Relaxed structures: Sr3Bi2Se6

In Sr3Bi2Se6, every Se atom was replaced by S or Te. Each began in the structure of Sr3Bi2Se6, and the atoms and the lattice relaxed within its symmetry.

Sr3Bi2Se6 (R-3m), relaxed in HSE06+D3 (VASP):
{"group": "R-3m", "cell": {"a": 4.287, "c": 61.75}, "sites": [["Bi", "6c", 0, 0, 0.4535], ["Se", "6c", 0, 0, 0.0894], ["Se", "6c", 0, 0, 0.1898], ["Se", "6c", 0, 0, 0.3632], ["Sr", "3a", 0, 0, 0], ["Sr", "6c", 0, 0, 0.2737]]}

Sr3Bi2S6 (R-3m), relaxed in rev-vdW-DF2 (VASP):
{"group": "R-3m", "cell": {"a": 4.16, "c": 58.736}, "sites": [["Bi", "6c", 0, 0, 0.4547], ["S", "6c", 0, 0, 0.0896], ["S", "6c", 0, 0, 0.1887], ["S", "6c", 0, 0, 0.3634], ["Sr", "3a", 0, 0, 0], ["Sr", "6c", 0, 0, 0.2732]]}

Sr3Bi2S6 (R-3m), relaxed in r2SCAN+D3(BJ) (VASP):
{"group": "R-3m", "cell": {"a": 4.151, "c": 58.986}, "sites": [["Bi", "6c", 0, 0, 0.4542], ["S", "6c", 0, 0, 0.0895], ["S", "6c", 0, 0, 0.1897], ["S", "6c", 0, 0, 0.3633], ["Sr", "3a", 0, 0, 0], ["Sr", "6c", 0, 0, 0.2734]]}

Sr3Bi2Te6 (R-3m), relaxed in rev-vdW-DF2 (VASP):
{"group": "R-3m", "cell": {"a": 4.584, "c": 65.299}, "sites": [["Bi", "6c", 0, 0, 0.4546], ["Sr", "3a", 0, 0, 0], ["Sr", "6c", 0, 0, 0.2731], ["Te", "6c", 0, 0, 0.0906], ["Te", "6c", 0, 0, 0.187], ["Te", "6c", 0, 0, 0.3635]]}

Sr3Bi2Te6 (R-3m), relaxed in r2SCAN+D3(BJ) (VASP):
{"group": "R-3m", "cell": {"a": 4.572, "c": 65.827}, "sites": [["Bi", "6c", 0, 0, 0.4539], ["Sr", "3a", 0, 0, 0], ["Sr", "6c", 0, 0, 0.2733], ["Te", "6c", 0, 0, 0.0902], ["Te", "6c", 0, 0, 0.1884], ["Te", "6c", 0, 0, 0.3634]]}

Sr3Bi2S6 (R-3m), held on the lattice of Sr3Bi2Se6, relaxed in HSE06+D3 (VASP):
{"group": "R-3m", "cell": {"a": 4.288, "c": 61.748}, "sites": [["Bi", "6c", 0, 0, 0.4467], ["S", "6c", 0, 0, 0.084], ["S", "6c", 0, 0, 0.1998], ["S", "6c", 0, 0, 0.3615], ["Sr", "3a", 0, 0, 0], ["Sr", "6c", 0, 0, 0.277]]}

Sr3Bi2S6 (R-3m), held on the lattice of Sr3Bi2Se6, relaxed in rev-vdW-DF2 (VASP):
{"group": "R-3m", "cell": {"a": 4.313, "c": 61.063}, "sites": [["Bi", "6c", 0, 0, 0.4482], ["S", "6c", 0, 0, 0.0848], ["S", "6c", 0, 0, 0.1974], ["S", "6c", 0, 0, 0.3618], ["Sr", "3a", 0, 0, 0], ["Sr", "6c", 0, 0, 0.2763]]}

Sr3Bi2S6 (R-3m), held on the lattice of Sr3Bi2Se6, relaxed in r2SCAN+D3(BJ) (VASP):
{"group": "R-3m", "cell": {"a": 4.297, "c": 61.403}, "sites": [["Bi", "6c", 0, 0, 0.4478], ["S", "6c", 0, 0, 0.0847], ["S", "6c", 0, 0, 0.1983], ["S", "6c", 0, 0, 0.3618], ["Sr", "3a", 0, 0, 0], ["Sr", "6c", 0, 0, 0.2765]]}
